Relaxed structures: I4/m Nb4N5(100) on Fm-3m Au(100)

3 cells of Nb4N5(100) on 10 of Au(100), with [001] along [001]; the film is strained by −0.2% and −3.8% in the plane and +2.0% along its normal. The learned potential PET-MAD placed the film on the substrate, for up to three pairs of terminations. DFT then relaxed up to 6 Å on each side of the interface, with the rest of the substrate held and the rest of the film rigid, and the same atoms of each slab alone.

The interface (60 Au, 60 N and 48 Nb atoms), relaxed in r2SCAN+rVV10:
168
Lattice="2.9074 2.9074 0 -14.5368 14.5368 0 0 0 40.32" pbc="T T F"
Au -1.451 4.355 7.429
Au 1.456 4.355 7.429
Au -4.358 7.262 7.429
Au -1.451 7.262 7.429
Au -7.266 10.17 7.429
Au -4.358 10.17 7.429
Au -10.173 13.077 7.429
Au -7.266 13.077 7.429
Au -13.08 15.984 7.429
Au -10.173 15.984 7.429
Au 0.001 2.9 9.466
Au -2.906 5.807 9.466
Au 0.001 5.807 9.466
Au -5.814 8.715 9.466
Au -2.906 8.715 9.466
Au -8.721 11.622 9.466
Au -5.814 11.622 9.466
Au -11.629 14.529 9.466
Au -8.721 14.529 9.466
Au -11.629 17.437 9.466
Au -1.447 1.457 11.534
Au -4.354 4.364 11.534
Au -1.447 4.364 11.534
Au -7.262 7.271 11.534
Au -4.354 7.271 11.534
Au -10.169 10.179 11.534
Au -7.262 10.179 11.534
Au -13.076 13.086 11.534
Au -10.169 13.086 11.534
Au -13.076 15.993 11.534
Au -8.747 11.613 13.535
Au -0.02 0.038 13.597
Au -2.812 2.971 13.604
Au 0.03 2.957 13.628
Au -5.761 5.821 13.595
Au -2.838 5.858 13.601
Au -5.802 8.707 13.594
Au -5.825 11.615 13.576
Au -11.681 14.513 13.562
Au -8.765 14.508 13.569
Au -4.362 10.13 15.546
Au -10.276 15.9 15.541
Au -1.238 4.542 15.629
Au -7.428 10.224 15.61
Au -10.19 12.931 15.597
Au -7.323 13.02 15.622
Au 1.426 1.489 15.675
Au -4.24 4.528 15.66
Au -4.221 7.306 15.734
Au -1.328 1.427 15.789
Au -5.993 8.773 17.379
Au -2.548 3.188 17.517
Au -11.741 14.274 17.491
Au -8.771 14.309 17.598
Au -6.106 11.607 17.794
Au -2.344 6.35 17.996
Au -11.576 16.913 18.015
Au 0.208 2.146 18.268
Au -5.055 6.241 18.291
Au -8.931 11.508 18.271
N 0.083 4.843 19.932
N -4.754 9.655 19.925
Nb -10.921 13.024 19.926
N -9.542 14.536 19.863
Nb -1.4 3.437 20.028
Nb -6.208 8.187 20.006
N -2.805 4.82 20.515
N -7.609 9.636 20.549
N -12.398 14.472 20.557
Nb -1.32 6.262 20.704
Nb -6.151 11.071 20.693
Nb -10.975 15.945 20.692
Nb -4.248 6.258 21.025
Nb 0.731 1.321 21.126
Nb -9.059 11.122 21.058
N 2.08 2.879 21.282
N -7.586 12.561 21.333
N -2.812 7.725 21.38
Nb -9.057 14.041 21.883
N -0.756 2.794 21.967
Nb 0.534 4.411 21.984
N -5.646 7.655 22.036
Nb -4.306 9.222 21.972
N -10.463 12.535 22.018
N -10.469 15.445 22.627
N -0.846 5.77 22.657
N -5.68 10.617 22.651
N -3.779 5.807 23.307
N -8.626 10.676 23.311
N -13.492 15.537 23.306
Nb -2.213 7.149 23.425
Nb -7.035 11.991 23.423
Nb -11.857 16.812 23.366
N 1.149 3.801 24.019
N -3.723 8.657 24.043
N -8.563 13.526 23.987
Nb -0.345 2.383 24.234
Nb -5.182 7.213 24.225
Nb -10.022 12.076 24.238
Nb -0.352 5.299 24.608
Nb -5.216 10.16 24.597
Nb -10.074 15.03 24.568
N -1.815 3.855 24.859
N -6.658 8.695 24.865
N -11.498 13.547 24.863
Nb -3.33 5.367 25.413
Nb -8.176 10.212 25.413
Nb -13.021 15.058 25.413
N -1.766 6.712 25.538
N -6.611 11.557 25.538
N -11.457 16.403 25.538
N 0.147 1.902 26.174
N -4.698 6.747 26.174
N -9.544 11.593 26.174
N 0.101 4.851 26.811
N -4.744 9.696 26.811
N -9.59 14.542 26.811
Nb -1.228 3.277 26.929
Nb -6.074 8.122 26.929
Nb -10.919 12.968 26.929
N -2.757 4.804 27.486
N -7.603 9.649 27.486
N -12.448 14.495 27.486
Nb -1.309 6.256 27.732
Nb -6.155 11.101 27.732
Nb -11 15.947 27.732
Nb 0.628 1.42 28.16
N 2.054 2.901 28.237
Nb -4.218 6.266 28.16
N -2.791 7.746 28.237
Nb -9.063 11.111 28.16
N -7.637 12.592 28.237
Nb 0.592 4.358 28.873
Nb -4.254 9.203 28.873
Nb -9.099 14.049 28.873
N -0.797 2.841 29.011
N -5.643 7.686 29.011
N -10.488 12.532 29.011
N -0.81 5.758 29.68
N -5.656 10.603 29.68
N -10.502 15.449 29.68
Nb -2.233 7.186 30.337
Nb -7.079 12.031 30.337
Nb -11.924 16.877 30.337
N -3.765 5.81 30.393
N -8.61 10.655 30.393
N -13.456 15.501 30.393
N 1.121 3.833 30.96
N -3.725 8.679 30.96
N -8.57 13.524 30.96
Nb -0.342 2.39 31.455
Nb -0.348 5.299 31.493
Nb -5.187 7.236 31.455
Nb -5.194 10.145 31.493
Nb -10.033 12.082 31.455
Nb -10.039 14.991 31.493
N -1.755 3.803 32.007
N -6.6 8.649 32.007
N -11.446 13.494 32.007
Nb -3.247 5.29 32.286
Nb -8.093 10.135 32.286
Nb -12.938 14.981 32.286
N -1.684 6.636 32.392
N -6.529 11.482 32.392
N -11.375 16.328 32.392
N 0.313 1.735 33.018
N -4.533 6.58 33.018
N -9.379 11.426 33.018

The strained slab of I4/m Nb4N5(100) alone (60 N and 48 Nb atoms), relaxed in r2SCAN+rVV10:
108
Lattice="2.9074 2.9074 0 -14.5368 14.5368 0 0 0 26.88" pbc="T T F"
N -0.012 4.862 6.788
N -4.857 9.707 6.788
N -9.703 14.553 6.788
Nb -1.509 3.451 7.067
Nb -6.354 8.297 7.067
Nb -11.2 13.142 7.067
N -2.938 4.881 7.268
N -7.784 9.726 7.268
N -12.629 14.572 7.268
Nb -1.391 6.241 7.778
Nb -6.237 11.087 7.778
Nb -11.082 15.933 7.778
N 1.974 2.876 8.148
N -2.871 7.721 8.148
N -7.717 12.567 8.148
Nb 0.549 1.394 8.354
Nb -4.296 6.239 8.354
Nb -9.142 11.085 8.354
Nb 0.548 4.303 8.855
Nb -4.298 9.148 8.855
Nb -9.143 13.994 8.855
N -0.957 2.9 9.007
N -5.802 7.745 9.007
N -10.648 12.591 9.007
N -0.931 5.78 9.629
N -5.776 10.626 9.629
N -10.622 15.471 9.629
N 0.897 1.044 10.335
N -3.948 5.89 10.335
N -8.794 10.735 10.335
Nb -2.336 7.185 10.371
Nb -7.181 12.03 10.371
Nb -12.027 16.876 10.371
N 0.983 3.868 10.968
N -3.863 8.713 10.968
N -8.708 13.559 10.969
Nb -0.494 2.437 11.255
Nb -5.34 7.283 11.255
Nb -10.185 12.129 11.255
Nb -0.524 5.374 11.554
Nb -5.37 10.22 11.554
Nb -10.215 15.065 11.554
N -1.955 3.898 11.864
N -6.8 8.743 11.864
N -11.646 13.589 11.864
Nb -3.475 5.413 12.4
Nb -8.321 10.258 12.4
Nb -13.166 15.104 12.4
N -1.91 6.758 12.525
N -6.756 11.603 12.525
N -11.602 16.449 12.525
N 0.002 1.948 13.161
N -4.843 6.793 13.161
N -9.689 11.639 13.161
N -0.044 4.896 13.798
N -4.889 9.742 13.798
N -9.735 14.588 13.798
Nb -1.373 3.323 13.916
Nb -6.219 8.168 13.916
Nb -11.064 13.014 13.916
N -2.902 4.85 14.473
N -7.747 9.695 14.473
N -12.593 14.541 14.473
Nb -1.454 6.302 14.719
Nb -6.3 11.147 14.719
Nb -11.145 15.993 14.719
Nb 0.483 1.466 15.147
Nb -4.363 6.312 15.147
Nb -9.208 11.157 15.147
N 1.909 2.947 15.223
N -2.936 7.792 15.223
N -7.782 12.638 15.223
Nb 0.447 4.404 15.86
Nb -4.398 9.249 15.86
Nb -9.244 14.095 15.86
N -0.942 2.887 15.998
N -5.788 7.732 15.998
N -10.633 12.578 15.998
N -0.955 5.804 16.667
N -5.801 10.649 16.667
N -10.646 15.495 16.667
Nb -2.378 7.232 17.324
Nb -7.223 12.077 17.324
Nb -12.069 16.923 17.324
N 0.936 1.01 17.38
N -3.91 5.856 17.38
N -8.755 10.701 17.38
N 0.976 3.879 17.947
N -3.87 8.725 17.947
N -8.715 13.57 17.947
Nb -0.487 2.437 18.442
Nb -5.332 7.282 18.442
Nb -10.178 12.128 18.442
Nb -0.493 5.345 18.48
Nb -5.339 10.191 18.48
Nb -10.184 15.037 18.48
N -1.899 3.849 18.994
N -6.745 8.695 18.994
N -11.591 13.54 18.994
Nb -3.392 5.336 19.272
Nb -8.238 10.181 19.272
Nb -13.083 15.027 19.272
N -1.829 6.682 19.379
N -6.674 11.528 19.379
N -11.52 16.373 19.379
N 0.168 1.78 20.005
N -4.678 6.626 20.005
N -9.524 11.472 20.005

The interface (60 Au, 60 N and 48 Nb atoms), relaxed in r2SCAN+rVV10:
168
Lattice="2.9074 2.9074 0 -14.5368 14.5368 0 0 0 40.32" pbc="T T F"
Au -1.451 4.355 7.318
Au 1.456 4.355 7.318
Au -4.358 7.262 7.318
Au -1.451 7.262 7.318
Au -7.266 10.17 7.318
Au -4.358 10.17 7.318
Au -10.173 13.077 7.318
Au -7.266 13.077 7.318
Au -13.08 15.984 7.318
Au -10.173 15.984 7.318
Au 0.001 2.9 9.355
Au -2.906 5.807 9.355
Au 0.001 5.807 9.355
Au -5.814 8.715 9.355
Au -2.906 8.715 9.355
Au -8.721 11.622 9.355
Au -5.814 11.622 9.355
Au -11.629 14.529 9.355
Au -8.721 14.529 9.355
Au -11.629 17.437 9.355
Au -1.447 1.457 11.422
Au -4.354 4.364 11.422
Au -1.447 4.364 11.422
Au -7.262 7.271 11.422
Au -4.354 7.271 11.422
Au -10.169 10.179 11.422
Au -7.262 10.179 11.422
Au -13.076 13.086 11.422
Au -10.169 13.086 11.422
Au -13.076 15.993 11.422
Au -0.018 2.941 13.444
Au -14.503 14.536 13.438
Au -2.931 5.815 13.5
Au -0.048 5.856 13.451
Au -8.738 8.746 13.465
Au -5.807 8.711 13.451
Au -2.89 8.685 13.462
Au -11.574 11.631 13.496
Au -8.702 11.655 13.51
Au -11.561 14.527 13.474
Au 1.466 1.473 15.377
Au 1.369 4.44 15.437
Au -4.351 10.134 15.435
Au -1.478 4.361 15.524
Au -4.377 7.224 15.528
Au -7.262 10.127 15.507
Au -12.95 13.131 15.538
Au -1.455 7.229 15.603
Au -10.097 10.24 15.587
Au -10.093 13.177 15.577
Au -0.074 0.089 17.249
Au -3.01 8.705 17.512
Au -5.735 11.381 17.495
Au -0.092 2.913 17.623
Au -2.802 5.691 17.592
Au -8.645 11.852 17.567
Au -11.348 14.758 17.717
Au 0.017 5.737 17.815
Au -5.828 8.558 17.763
Au -11.438 11.952 17.788
N -3.429 5.81 19.816
Nb -1.942 7.319 19.792
N -8.309 10.644 19.833
Nb -6.83 12.129 19.847
N -13.093 15.43 19.825
Nb -11.701 16.919 19.845
N 1.536 3.708 20.405
N -3.316 8.598 20.393
N -8.183 13.445 20.39
Nb -0.224 2.558 20.515
Nb -5.059 7.438 20.519
Nb -9.902 12.268 20.535
N -1.52 3.877 21.042
N -6.38 8.738 21.057
N -11.219 13.576 21.07
Nb -2.75 5.135 21.795
N -1.537 6.829 21.811
Nb -7.622 9.976 21.805
N -6.396 11.661 21.83
Nb -12.469 14.813 21.811
N -11.237 16.487 21.852
N -4.369 6.743 22.448
N 0.459 1.887 22.456
Nb -3.01 8.287 22.543
N -9.232 11.587 22.469
Nb 1.826 3.43 22.565
Nb -7.867 13.132 22.568
Nb -1.019 3.378 23.075
Nb -5.855 8.221 23.076
Nb -10.708 13.067 23.093
N 0.411 4.855 23.361
N -4.43 9.702 23.357
N -9.284 14.551 23.364
Nb -1.139 6.413 23.939
Nb -5.985 11.247 23.944
N -2.441 4.808 23.986
N -7.287 9.648 23.983
N -12.136 14.491 24.001
Nb -10.834 16.098 23.955
N 2.346 2.918 24.627
N -2.494 7.767 24.62
N -7.341 12.606 24.626
N -0.571 2.931 25.286
N -5.416 7.776 25.286
N -10.262 12.622 25.286
Nb 1.007 4.264 25.403
Nb -3.838 9.11 25.403
Nb -8.684 13.956 25.403
N -0.522 5.791 25.96
N -5.367 10.637 25.96
N -10.213 15.482 25.96
Nb -1.981 4.336 26.207
Nb -6.827 9.182 26.207
Nb -11.672 14.027 26.207
Nb -1.991 7.261 26.594
Nb -6.837 12.107 26.594
Nb -11.682 16.953 26.594
N -3.448 5.802 26.842
N -8.293 10.648 26.842
N -13.139 15.493 26.842
Nb -0.126 2.478 27.39
Nb -4.971 7.324 27.39
Nb -9.817 12.169 27.39
N 1.439 3.823 27.514
N -3.406 8.668 27.514
N -8.252 13.514 27.514
N -1.49 3.843 28.142
N -6.336 8.688 28.142
N -11.181 13.534 28.142
Nb -2.847 5.202 28.884
N -1.54 6.801 28.853
Nb -7.693 10.047 28.884
N -6.385 11.646 28.853
Nb -12.538 14.893 28.884
N -11.231 16.492 28.853
N 0.457 1.895 29.425
N -4.389 6.741 29.425
N -9.235 11.586 29.425
Nb 1.859 3.402 29.61
Nb -2.987 8.248 29.61
Nb -7.832 13.093 29.61
Nb -0.989 3.345 30.154
Nb -5.834 8.191 30.154
Nb -10.68 13.036 30.154
N 0.376 4.888 30.266
N -4.47 9.733 30.266
N -9.316 14.579 30.266
N -2.465 4.821 30.971
Nb -1.244 6.505 31.045
N -7.311 9.667 30.971
Nb -6.089 11.351 31.045
N -12.157 14.512 30.971
Nb -10.935 16.197 31.045
N 2.333 2.93 31.664
N -2.513 7.775 31.664
N -7.359 12.621 31.664
Nb 0.954 4.3 32.138
Nb -3.891 9.145 32.138
Nb -8.737 13.991 32.138
N -0.582 2.929 32.38
N -5.428 7.774 32.38
N -10.273 12.62 32.38
Nb -1.942 4.297 32.812
Nb -6.787 9.142 32.812
Nb -11.633 13.988 32.812
N -0.542 5.801 33.037
N -5.388 10.647 33.037
N -10.233 15.492 33.037

The strained slab of I4/m Nb4N5(100) alone (60 N and 48 Nb atoms), relaxed in r2SCAN+rVV10:
108
Lattice="2.9074 2.9074 0 -14.5368 14.5368 0 0 0 26.88" pbc="T T F"
N -3.452 5.821 6.702
N -8.298 10.667 6.702
N -13.144 15.512 6.702
Nb -2.048 7.323 6.985
Nb -6.893 12.169 6.985
Nb -11.739 17.014 6.985
N 1.401 3.875 7.448
N -3.445 8.721 7.448
N -8.291 13.567 7.448
Nb -0.046 2.414 7.622
Nb -4.891 7.26 7.622
Nb -9.737 12.105 7.622
N -1.456 3.825 8.088
N -6.302 8.67 8.088
N -11.147 13.516 8.088
Nb -2.694 5.062 8.799
N -1.577 6.852 8.843
Nb -7.54 9.908 8.8
N -6.422 11.698 8.843
Nb -12.385 14.754 8.8
N -11.268 16.543 8.843
N 0.486 1.883 9.568
N -4.36 6.728 9.568
N -9.206 11.574 9.568
Nb 1.822 3.454 9.664
Nb -3.024 8.3 9.665
Nb -7.869 13.145 9.664
Nb -1.026 3.395 10.118
Nb -5.872 8.24 10.118
Nb -10.717 13.086 10.118
N 0.416 4.86 10.411
N -4.43 9.706 10.412
N -9.275 14.552 10.412
Nb -1.12 6.396 10.931
Nb -5.966 11.241 10.931
Nb -10.811 16.087 10.931
N -2.455 4.823 11.012
N -7.3 9.668 11.012
N -12.146 14.514 11.012
N 2.358 2.918 11.675
N -2.488 7.763 11.676
N -7.333 12.609 11.675
N -0.58 2.947 12.323
N -5.425 7.793 12.323
N -10.271 12.639 12.323
Nb 0.998 4.281 12.441
Nb -3.847 9.127 12.441
Nb -8.693 13.972 12.441
N -0.531 5.808 12.998
N -5.376 10.653 12.998
N -10.222 15.499 12.998
Nb -1.99 4.353 13.244
Nb -6.836 9.198 13.244
Nb -11.681 14.044 13.244
Nb -2 7.278 13.632
Nb -6.846 12.123 13.632
Nb -11.691 16.969 13.632
N -3.457 5.819 13.88
N -8.303 10.664 13.88
N -13.148 15.51 13.88
Nb -0.135 2.494 14.427
Nb -4.981 7.34 14.427
Nb -9.826 12.185 14.427
N 1.43 3.839 14.552
N -3.416 8.685 14.552
N -8.261 13.53 14.552
N -1.5 3.859 15.18
N -6.345 8.705 15.18
N -11.191 13.55 15.18
Nb -2.856 5.218 15.922
N -1.549 6.817 15.891
Nb -7.702 10.064 15.922
N -6.394 11.663 15.891
Nb -12.547 14.909 15.922
N -11.24 16.508 15.891
N 0.447 1.911 16.462
N -4.398 6.757 16.462
N -9.244 11.603 16.462
Nb 1.85 3.419 16.647
Nb -2.996 8.264 16.647
Nb -7.841 13.11 16.647
Nb -0.998 3.361 17.192
Nb -5.844 8.207 17.192
Nb -10.689 13.053 17.192
N 0.366 4.904 17.303
N -4.479 9.75 17.303
N -9.325 14.595 17.303
N -2.475 4.837 18.009
N -7.32 9.683 18.009
N -12.166 14.529 18.009
Nb -1.253 6.522 18.082
Nb -6.099 11.367 18.082
Nb -10.944 16.213 18.082
N 2.323 2.946 18.702
N -2.522 7.792 18.702
N -7.368 12.637 18.702
Nb 0.945 4.316 19.175
Nb -3.901 9.162 19.175
Nb -8.746 14.007 19.175
N -0.591 2.945 19.417
N -5.437 7.791 19.417
N -10.282 12.636 19.417
Nb -1.951 4.313 19.849
Nb -6.797 9.159 19.849
Nb -11.642 14.004 19.849
N -0.551 5.818 20.075
N -5.397 10.663 20.075
N -10.242 15.509 20.075

The interface (60 Au, 60 N and 48 Nb atoms), relaxed in r2SCAN+rVV10:
168
Lattice="2.9074 2.9074 0 -14.5368 14.5368 0 0 0 38.4" pbc="T T F"
Au -1.451 4.355 6.556
Au 1.456 4.355 6.556
Au -4.358 7.262 6.556
Au -1.451 7.262 6.556
Au -7.266 10.17 6.556
Au -4.358 10.17 6.556
Au -10.173 13.077 6.556
Au -7.266 13.077 6.556
Au -13.08 15.984 6.556
Au -10.173 15.984 6.556
Au 0.001 2.9 8.593
Au -2.906 5.807 8.593
Au 0.001 5.807 8.593
Au -5.814 8.715 8.593
Au -2.906 8.715 8.593
Au -8.721 11.622 8.593
Au -5.814 11.622 8.593
Au -11.629 14.529 8.593
Au -8.721 14.529 8.593
Au -11.629 17.437 8.593
Au -1.447 1.457 10.661
Au -4.354 4.364 10.661
Au -1.447 4.364 10.661
Au -7.262 7.271 10.661
Au -4.354 7.271 10.661
Au -10.169 10.179 10.661
Au -7.262 10.179 10.661
Au -13.076 13.086 10.661
Au -10.169 13.086 10.661
Au -13.076 15.993 10.661
Au -0.009 2.876 12.72
Au -5.794 5.829 12.704
Au -2.894 5.81 12.714
Au -0.005 5.78 12.699
Au -8.704 8.764 12.72
Au -5.792 8.765 12.687
Au -8.723 11.66 12.727
Au -11.616 14.507 12.726
Au -8.73 14.539 12.722
Au -11.639 17.413 12.714
Au -4.319 4.356 14.713
Au -4.354 7.338 14.716
Au -7.208 10.212 14.719
Au -13.122 15.914 14.731
Au -1.464 4.286 14.796
Au 1.391 4.306 14.765
Au -7.19 7.308 14.781
Au -10.21 10.252 14.767
Au -10.161 15.919 14.79
Au -10.166 13.064 14.864
Au -8.705 8.806 16.647
Au -2.903 5.938 16.684
Au -11.712 14.48 16.746
Au 2.746 2.808 16.784
Au -2.861 2.917 16.805
Au -5.744 8.613 16.846
Au -0.062 2.68 16.902
Au -5.698 5.821 16.879
Au -8.6 11.663 16.89
Au -11.371 11.644 17.088
N -0.435 4.921 18.721
N -5.431 9.62 18.731
N -10.179 14.592 18.654
N -3.393 4.854 19.265
Nb -1.873 6.253 19.292
N -8.269 9.661 19.26
Nb -6.756 11.047 19.287
N -13.067 14.569 19.255
Nb -11.569 15.975 19.291
N 1.537 2.858 19.898
N -3.333 7.673 19.891
N -8.172 12.511 19.897
Nb 0.114 1.372 20.171
Nb -4.754 6.193 20.172
Nb -9.604 11.034 20.165
Nb -9.612 13.982 20.299
Nb 0.089 4.295 20.359
Nb -4.783 9.112 20.369
N -1.367 2.843 20.8
N -6.239 7.658 20.802
N -11.062 12.526 20.776
Nb -2.9 4.364 21.328
N -1.322 5.695 21.346
Nb -7.765 9.181 21.325
N -6.195 10.519 21.35
Nb -12.573 14.051 21.311
N -10.998 15.381 21.329
N 0.575 0.894 22.062
N -4.289 5.732 22.07
N -9.136 10.576 22.065
N 0.542 3.826 22.743
N -4.313 8.66 22.746
N -9.156 13.518 22.737
Nb -0.823 2.285 22.838
Nb -5.682 7.122 22.841
Nb -10.525 11.979 22.83
N -2.327 3.785 23.396
N -7.184 8.623 23.396
N -12.02 13.479 23.388
Nb -0.852 5.216 23.667
Nb -5.706 10.054 23.667
Nb -10.54 14.906 23.666
Nb -3.795 5.247 24.021
Nb -8.647 10.096 24.011
Nb -13.489 14.943 24.013
N -2.351 6.709 24.293
N -7.197 11.555 24.293
N -12.042 16.4 24.293
Nb 0.971 3.385 24.84
Nb -3.875 8.23 24.84
Nb -8.72 13.076 24.84
N -0.372 1.822 24.965
N -5.217 6.668 24.965
N -10.063 11.514 24.965
N -0.397 4.766 25.601
N -5.242 9.611 25.601
N -10.088 14.457 25.601
N -3.35 4.807 26.238
N -8.196 9.652 26.238
N -13.041 14.498 26.238
Nb -1.772 6.141 26.355
Nb -6.618 10.986 26.355
Nb -11.463 15.832 26.355
N 1.54 2.82 26.902
N -3.306 7.666 26.902
N -8.151 12.511 26.902
Nb 0.059 1.395 27.109
Nb -4.787 6.241 27.109
Nb -9.633 11.086 27.109
Nb 0.087 4.28 27.582
Nb -4.759 9.126 27.582
Nb -9.604 13.971 27.582
N -1.407 2.867 27.684
N -6.252 7.712 27.684
N -11.098 12.558 27.684
Nb -2.878 4.336 28.32
Nb -7.724 9.181 28.32
Nb -12.57 14.027 28.32
N -1.391 5.757 28.422
N -6.237 10.602 28.422
N -11.082 15.448 28.422
N 0.544 0.909 29.062
N -4.302 5.754 29.062
N -9.147 10.6 29.062
Nb -0.878 2.335 29.787
N 0.566 3.798 29.774
Nb -5.724 7.181 29.787
N -4.28 8.644 29.774
Nb -10.569 12.026 29.787
N -9.125 13.489 29.774
Nb -0.982 5.346 30.351
Nb -5.828 10.192 30.351
Nb -10.674 15.037 30.351
N -2.351 3.81 30.532
N -7.196 8.655 30.532
N -12.042 13.501 30.532
Nb -3.84 5.297 30.907
Nb -8.686 10.142 30.907
Nb -13.531 14.988 30.907
N -2.318 6.683 31.325
N -7.163 11.529 31.325
N -12.009 16.375 31.325
Nb 1.124 3.239 31.651
Nb -3.721 8.085 31.651
Nb -8.567 12.93 31.651
N -0.355 1.814 31.88
N -5.2 6.659 31.88
N -10.046 11.505 31.88

The strained slab of I4/m Nb4N5(100) alone (60 N and 48 Nb atoms), relaxed in r2SCAN+rVV10:
108
Lattice="2.9074 2.9074 0 -14.5368 14.5368 0 0 0 26.88" pbc="T T F"
N -0.574 4.89 6.821
N -5.419 9.735 6.822
N -10.265 14.581 6.822
N -3.447 4.856 7.35
N -8.292 9.701 7.35
N -13.138 14.547 7.35
Nb -1.873 6.189 7.478
Nb -6.719 11.035 7.478
Nb -11.564 15.881 7.478
N 1.499 2.818 7.915
N -3.347 7.663 7.915
N -8.192 12.508 7.915
Nb 0.09 1.319 8.352
Nb 0.065 4.251 8.395
Nb -4.755 6.164 8.353
Nb -4.78 9.096 8.395
Nb -9.601 11.01 8.352
Nb -9.626 13.942 8.396
N -1.388 2.797 8.905
N -6.234 7.643 8.905
N -11.079 12.488 8.905
Nb -2.899 4.308 9.44
N -1.34 5.657 9.443
Nb -7.744 9.153 9.44
N -6.186 10.502 9.443
Nb -12.591 14 9.441
N -11.031 15.347 9.443
N 0.549 0.86 10.202
N -4.297 5.705 10.202
N -9.142 10.55 10.202
N 0.515 3.801 10.857
N -4.331 8.647 10.857
N -9.176 13.492 10.857
Nb -0.869 2.277 10.967
Nb -5.714 7.123 10.967
Nb -10.56 11.968 10.967
N -2.356 3.766 11.51
N -7.202 8.611 11.51
N -12.047 13.457 11.511
Nb -0.867 5.184 11.799
Nb -5.713 10.03 11.8
Nb -10.559 14.876 11.799
Nb -3.815 5.224 12.148
Nb -8.661 10.07 12.148
Nb -13.506 14.915 12.148
N -2.368 6.683 12.417
N -7.213 11.529 12.417
N -12.059 16.374 12.417
Nb 0.954 3.359 12.964
Nb -3.891 8.205 12.964
Nb -8.737 13.05 12.964
N -0.388 1.796 13.089
N -5.234 6.642 13.089
N -10.079 11.488 13.089
N -0.413 4.74 13.725
N -5.259 9.585 13.725
N -10.105 14.431 13.725
N -3.367 4.781 14.362
N -8.212 9.627 14.362
N -13.058 14.472 14.362
Nb -1.789 6.115 14.48
Nb -6.635 10.96 14.48
Nb -11.48 15.806 14.48
N 1.523 2.794 15.026
N -3.322 7.64 15.026
N -8.168 12.485 15.026
Nb 0.042 1.369 15.233
Nb -4.804 6.215 15.233
Nb -9.649 11.06 15.233
Nb 0.07 4.254 15.706
Nb -4.775 9.1 15.706
Nb -9.621 13.946 15.706
N -1.423 2.841 15.808
N -6.269 7.686 15.808
N -11.114 12.532 15.808
Nb -2.895 4.31 16.444
Nb -7.741 9.155 16.444
Nb -12.586 14.001 16.444
N -1.408 5.731 16.546
N -6.253 10.577 16.546
N -11.099 15.422 16.546
N 0.527 0.883 17.187
N -4.318 5.728 17.187
N -9.164 10.574 17.187
Nb -0.895 2.309 17.912
N 0.549 3.773 17.898
Nb -5.74 7.155 17.912
N -4.296 8.618 17.898
Nb -10.586 12.001 17.912
N -9.142 13.464 17.898
Nb -0.999 5.32 18.476
Nb -5.845 10.166 18.476
Nb -10.69 15.011 18.476
N -2.367 3.784 18.656
N -7.213 8.63 18.656
N -12.059 13.475 18.656
Nb -3.857 5.271 19.031
Nb -8.702 10.117 19.031
Nb -13.548 14.962 19.031
N -2.334 6.657 19.449
N -7.18 11.503 19.449
N -12.025 16.349 19.449
Nb 1.108 3.213 19.775
Nb -3.738 8.059 19.775
Nb -8.583 12.905 19.775
N -0.372 1.788 20.004
N -5.217 6.633 20.004
N -10.063 11.479 20.004
